Relaxed structures from a DFT study of the Σ5 (001) twist grain boundary in fcc Al

They can include metastable forms and reference structures, such as a clean host or a free molecule. Learned potentials proposed many of the starting structures, and made any amorphous part.

The boundary's supercell (Al150), relaxed in r2SCAN:
150
Lattice="6.3161 6.3161 0 -6.3161 6.3161 0 0.5753 4.5481 30.5268" pbc="T T T"
Al 0.31 0.95 0.992
Al -0.945 3.477 0.993
Al 1.578 4.742 0.998
Al -2.215 6.008 0.993
Al 4.101 6.008 0.993
Al 0.311 7.266 0.992
Al -3.473 8.533 0.993
Al 2.843 8.533 0.993
Al -0.945 9.792 0.993
Al 1.578 11.058 0.998
Al 0.949 2.849 2.995
Al -2.835 4.124 2.996
Al 3.481 4.124 2.996
Al -0.329 5.379 2.993
Al -4.112 6.655 2.995
Al 2.204 6.656 2.994
Al -1.582 7.909 2.992
Al 4.734 7.909 2.992
Al 0.948 9.164 2.995
Al -0.329 11.695 2.993
Al 1.573 4.756 4.931
Al 1.573 11.072 4.931
Al 0.28 0.974 5.017
Al -0.954 3.467 5.018
Al -2.21 6.054 5.012
Al 4.107 6.054 5.012
Al 0.281 7.29 5.016
Al -3.447 8.543 5.017
Al 2.869 8.543 5.017
Al -0.954 9.782 5.018
Al 0.985 2.885 6.923
Al -2.873 4.173 6.914
Al -0.304 5.355 6.921
Al -4.151 6.636 6.915
Al 2.165 6.636 6.914
Al 0.986 9.201 6.923
Al -2.872 10.489 6.914
Al -0.304 11.671 6.921
Al -1.59 7.928 7.217
Al 4.727 7.928 7.217
Al 1.55 4.777 9.036
Al 1.552 11.094 9.036
Al 0.265 2.213 9.334
Al -1.021 6.064 9.326
Al -3.487 7.356 9.326
Al 2.83 7.356 9.327
Al 0.264 8.53 9.333
Al -2.199 9.813 9.334
Al 4.118 9.813 9.334
Al -1.019 12.38 9.326
Al -0.313 4.163 11.238
Al -2.901 5.417 11.239
Al 3.414 5.417 11.238
Al 0.922 6.655 11.239
Al -4.137 9.238 11.245
Al 2.179 9.238 11.245
Al -0.314 10.479 11.238
Al 0.923 12.97 11.239
Al -1.608 7.946 11.321
Al 4.708 7.946 11.322
Al 0.295 2.264 13.261
Al 1.549 4.797 13.263
Al -0.98 6.05 13.26
Al -3.51 7.328 13.261
Al 2.806 7.327 13.261
Al 0.295 8.58 13.261
Al -2.234 9.857 13.261
Al 4.083 9.857 13.261
Al 1.549 11.114 13.264
Al -0.98 12.367 13.259
Al -0.338 4.169 15.263
Al -2.87 5.432 15.263
Al 3.446 5.432 15.263
Al 0.914 6.695 15.262
Al -1.612 7.958 15.258
Al 4.704 7.958 15.258
Al -4.129 9.222 15.268
Al 2.187 9.222 15.269
Al -0.339 10.485 15.264
Al 0.914 13.011 15.263
Al 1.555 4.814 17.267
Al -0.974 6.066 17.263
Al -3.508 7.323 17.266
Al 2.809 7.323 17.266
Al 0.28 8.6 17.265
Al -2.231 9.853 17.265
Al 4.085 9.853 17.265
Al 1.555 11.13 17.267
Al -0.974 12.383 17.264
Al 0.28 14.916 17.266
Al -4.133 9.234 19.205
Al 2.183 9.234 19.205
Al -0.347 4.21 19.288
Al 0.889 6.701 19.289
Al -1.603 7.942 19.281
Al 4.712 7.943 19.281
Al -0.347 10.526 19.288
Al -2.839 11.763 19.289
Al 3.477 11.763 19.288
Al 0.889 13.017 19.289
Al 1.594 4.8 21.2
Al -3.543 7.367 21.193
Al 2.775 7.367 21.193
Al 0.311 8.651 21.193
Al -2.254 9.825 21.2
Al 4.062 9.825 21.2
Al 1.596 11.116 21.201
Al 0.311 14.967 21.193
Al -0.977 6.086 21.491
Al -0.975 12.403 21.491
Al -4.151 9.252 23.31
Al 2.165 9.253 23.31
Al 0.879 5.509 23.606
Al 3.447 6.691 23.613
Al -0.41 7.98 23.604
Al -1.59 10.544 23.612
Al 4.726 10.545 23.612
Al 0.879 11.825 23.606
Al 3.448 13.008 23.613
Al -0.41 14.295 23.604
Al 1.529 7.399 25.509
Al -2.294 8.638 25.51
Al 4.022 8.637 25.51
Al 0.294 9.891 25.511
Al -3.531 11.126 25.515
Al 2.785 11.126 25.515
Al 1.529 13.714 25.509
Al 0.295 16.206 25.51
Al -0.998 6.109 25.595
Al -0.998 12.424 25.596
Al 0.905 5.485 27.533
Al -0.373 8.016 27.532
Al -4.159 9.271 27.535
Al 2.158 9.272 27.535
Al -1.629 10.525 27.533
Al 4.688 10.525 27.532
Al 0.904 11.801 27.534
Al -2.905 13.056 27.53
Al 3.411 13.056 27.531
Al -0.373 14.331 27.532
Al -1.003 6.123 29.529
Al 1.521 7.388 29.533
Al -2.268 8.647 29.534
Al 4.049 8.647 29.533
Al 0.264 9.914 29.535
Al -3.526 11.172 29.534
Al 2.79 11.172 29.534
Al -1.003 12.439 29.529
Al 1.521 13.704 29.534
Al 0.265 16.23 29.535

The boundary's supercell (Al148), relaxed in r2SCAN:
148
Lattice="6.3161 6.3161 0 -6.3161 6.3161 0 0.5753 4.5481 30.5268" pbc="T T T"
Al 0.321 0.963 1.006
Al -0.94 3.48 1.002
Al 1.58 4.741 1.018
Al -2.199 6 1.008
Al 4.097 6.006 1.003
Al 0.314 7.263 0.999
Al -3.469 8.537 1.004
Al 2.837 8.521 1.007
Al -0.959 9.797 1.008
Al 1.578 11.058 0.997
Al 0.961 2.879 3.044
Al -2.83 4.132 3.002
Al -0.287 5.366 3.05
Al 2.197 6.617 3.048
Al -4.12 6.656 3
Al -1.578 7.907 2.999
Al 4.738 7.908 2.995
Al 0.966 9.16 3.002
Al -0.325 11.681 3
Al 3.448 4.13 3.051
Al 1.58 11.068 4.929
Al 0.266 0.961 5.014
Al -0.939 3.49 5.005
Al 4.098 6.02 5.001
Al -2.213 6.065 5.01
Al 0.319 7.272 5.007
Al -3.47 8.549 5
Al 2.895 8.545 5.014
Al -0.938 9.756 5.016
Al 2.186 6.583 6.842
Al -2.912 10.472 6.842
Al 0.976 2.929 6.85
Al -2.854 4.199 6.907
Al -0.254 5.365 6.853
Al -4.178 6.643 6.913
Al 1.028 9.183 6.921
Al -0.31 11.63 6.918
Al -1.579 7.923 7.205
Al 4.73 7.927 7.199
Al 1.566 4.786 8.994
Al 1.566 11.099 9.03
Al 0.295 2.225 9.29
Al -1.003 6.049 9.286
Al -3.46 7.355 9.319
Al 2.816 7.362 9.275
Al 0.256 8.54 9.327
Al -2.188 9.841 9.287
Al 4.129 9.808 9.322
Al -1.006 12.401 9.317
Al -0.304 4.165 11.221
Al -2.888 5.418 11.225
Al 3.422 5.429 11.215
Al 0.927 6.658 11.217
Al -4.125 9.244 11.222
Al 2.184 9.241 11.229
Al -0.31 10.489 11.225
Al 0.936 12.982 11.225
Al -1.601 7.952 11.306
Al 4.716 7.954 11.304
Al -0.976 6.051 13.25
Al -2.231 9.859 13.25
Al 0.299 2.266 13.251
Al 1.555 4.799 13.251
Al -3.509 7.331 13.254
Al 2.811 7.33 13.25
Al 0.3 8.584 13.252
Al 4.087 9.86 13.253
Al 1.554 11.114 13.255
Al -0.977 12.37 13.25
Al -0.341 4.166 15.264
Al -2.87 5.432 15.263
Al 3.446 5.432 15.263
Al 0.914 6.694 15.263
Al -1.613 7.958 15.258
Al 4.707 7.959 15.256
Al -4.132 9.222 15.27
Al 2.188 9.222 15.269
Al -0.338 10.486 15.263
Al 0.916 13.014 15.263
Al 1.552 4.811 17.277
Al -0.979 6.066 17.271
Al -3.512 7.321 17.274
Al 2.807 7.321 17.277
Al 0.275 8.596 17.275
Al 4.084 9.849 17.273
Al -2.236 9.851 17.276
Al 1.551 11.129 17.277
Al -0.98 12.381 17.276
Al 0.277 14.914 17.275
Al -4.141 9.226 19.223
Al 2.176 9.228 19.221
Al -0.36 4.199 19.302
Al 0.886 6.691 19.302
Al -1.609 7.939 19.298
Al 4.7 7.936 19.305
Al -0.351 10.522 19.31
Al -2.847 11.751 19.312
Al 3.463 11.762 19.302
Al 0.88 13.015 19.306
Al 1.581 4.779 21.21
Al 2.763 7.339 21.239
Al -3.554 7.372 21.205
Al 0.319 8.64 21.199
Al 4.036 9.825 21.208
Al 1.579 11.131 21.241
Al 0.28 14.956 21.237
Al -2.241 9.819 21.252
Al -0.99 6.081 21.497
Al -0.99 12.395 21.533
Al -4.155 9.253 23.328
Al 2.154 9.257 23.321
Al 0.886 5.551 23.608
Al -0.453 7.998 23.606
Al 4.753 10.537 23.613
Al 3.43 12.981 23.62
Al 3.487 6.708 23.684
Al -1.611 10.597 23.685
Al 0.829 11.815 23.673
Al -0.401 14.251 23.676
Al 1.513 7.424 25.511
Al -2.319 8.635 25.513
Al 4.046 8.632 25.527
Al 0.257 9.908 25.52
Al 2.789 11.116 25.517
Al -3.523 11.16 25.525
Al 1.514 13.691 25.521
Al 0.31 16.22 25.513
Al -1.005 6.112 25.598
Al 0.901 5.499 27.527
Al -0.39 8.02 27.525
Al -4.163 9.272 27.531
Al 2.153 9.273 27.528
Al 4.696 10.525 27.527
Al -1.621 10.563 27.479
Al 0.862 11.814 27.477
Al 3.405 13.048 27.525
Al -2.873 13.051 27.476
Al -0.386 14.301 27.482
Al -1.002 6.122 29.53
Al 1.534 7.384 29.519
Al 4.044 8.643 29.523
Al -2.262 8.659 29.52
Al 0.262 9.918 29.528
Al -3.522 11.174 29.524
Al 2.774 11.18 29.519
Al -1.005 12.439 29.509
Al 1.516 13.7 29.525
Al 0.254 16.218 29.521
